Relaxed crystal structures

Zr3Se2S4 (P3m1), relaxed in r2SCAN+rVV10:
{"group": "P3m1", "cell": {"a": 3.712, "c": 17.92}, "sites": [["Zr", "1a", 0, 0, 0], ["Zr", "1a", 0, 0, 0.324], ["Zr", "1a", 0, 0, 0.6613], ["Se", "1b", "1/3", "2/3", 0.4148], ["Se", "1b", "1/3", "2/3", 0.752], ["S", "1b", "1/3", "2/3", 0.0796], ["S", "1c", "2/3", "1/3", 0.246], ["S", "1c", "2/3", "1/3", 0.5832], ["S", "1c", "2/3", "1/3", 0.9205]]}

Hf3Se2S4 (P3m1), relaxed in r2SCAN+rVV10:
{"group": "P3m1", "cell": {"a": 3.67, "c": 17.98}, "sites": [["Hf", "1a", 0, 0, 0], ["Hf", "1a", 0, 0, 0.3238], ["Hf", "1a", 0, 0, 0.6612], ["Se", "1b", "1/3", "2/3", 0.4136], ["Se", "1b", "1/3", "2/3", 0.751], ["S", "1b", "1/3", "2/3", 0.079], ["S", "1c", "2/3", "1/3", 0.2462], ["S", "1c", "2/3", "1/3", 0.5835], ["S", "1c", "2/3", "1/3", 0.921]]}

W3Se2S4 (Cmcm), relaxed in r2SCAN+rVV10:
{"group": "Cmcm", "cell": {"a": 9.636, "b": 5.562, "c": 12.773}, "sites": [["W", "4c", 0, 0.3313, 0.25], ["W", "8g", 0.3298, 0.3419, 0.25], ["Se", "8f", 0, 0.3278, 0.6185], ["S", "16h", 0.3332, 0.3284, 0.6281]]}

Th3Se2S4 (P3m1), relaxed in r2SCAN+rVV10:
{"group": "P3m1", "cell": {"a": 4.255, "c": 17.712}, "sites": [["Th", "1a", 0, 0, 0], ["Th", "1a", 0, 0, 0.3241], ["Th", "1a", 0, 0, 0.6617], ["Se", "1b", "1/3", "2/3", 0.4127], ["Se", "1b", "1/3", "2/3", 0.7503], ["S", "1b", "1/3", "2/3", 0.0764], ["S", "1c", "2/3", "1/3", 0.2497], ["S", "1c", "2/3", "1/3", 0.5874], ["S", "1c", "2/3", "1/3", 0.9249]]}

Hf3As2S4 (P-3m1), relaxed in r2SCAN+rVV10:
{"group": "P-3m1", "cell": {"a": 3.709, "c": 17.116}, "sites": [["Hf", "1a", 0, 0, 0], ["Hf", "2d", "1/3", "2/3", 0.3381], ["As", "2c", 0, 0, 0.4321], ["S", "2d", "1/3", "2/3", 0.0819], ["S", "2d", "2/3", "1/3", 0.2603]]}

Hf3Se2S4 (C2/m), relaxed in r2SCAN+rVV10:
{"group": "C2/m", "cell": {"a": 6.356, "b": 11.008, "c": 6.037, "beta": 89.18}, "sites": [["Hf", "2a", 0, 0, 0], ["Hf", "4g", 0, 0.3301, 0], ["Se", "4i", 0.3316, 0, 0.2641], ["S", "8j", 0.3292, 0.3343, 0.2353]]}

Hf3Se2S4 (C2/m), relaxed in r2SCAN+rVV10:
{"group": "C2/m", "cell": {"a": 19.052, "b": 3.671, "c": 6.024, "beta": 89.81}, "sites": [["Hf", "2a", 0, 0, 0], ["Hf", "4i", 0.3326, 0, 0.0009], ["Se", "4i", 0.1108, 0, 0.2678], ["S", "4i", 0.4432, 0, 0.233], ["S", "4i", 0.7787, 0, 0.2353]]}

Hf3Se2S4 (P-3m1), relaxed in r2SCAN+rVV10:
{"group": "P-3m1", "cell": {"a": 3.67, "c": 17.972}, "sites": [["Hf", "1a", 0, 0, 0], ["Hf", "2c", 0, 0, 0.3373], ["Se", "2d", "1/3", "2/3", 0.0886], ["S", "2d", "2/3", "1/3", 0.2582], ["S", "2d", "1/3", "2/3", 0.4163]]}
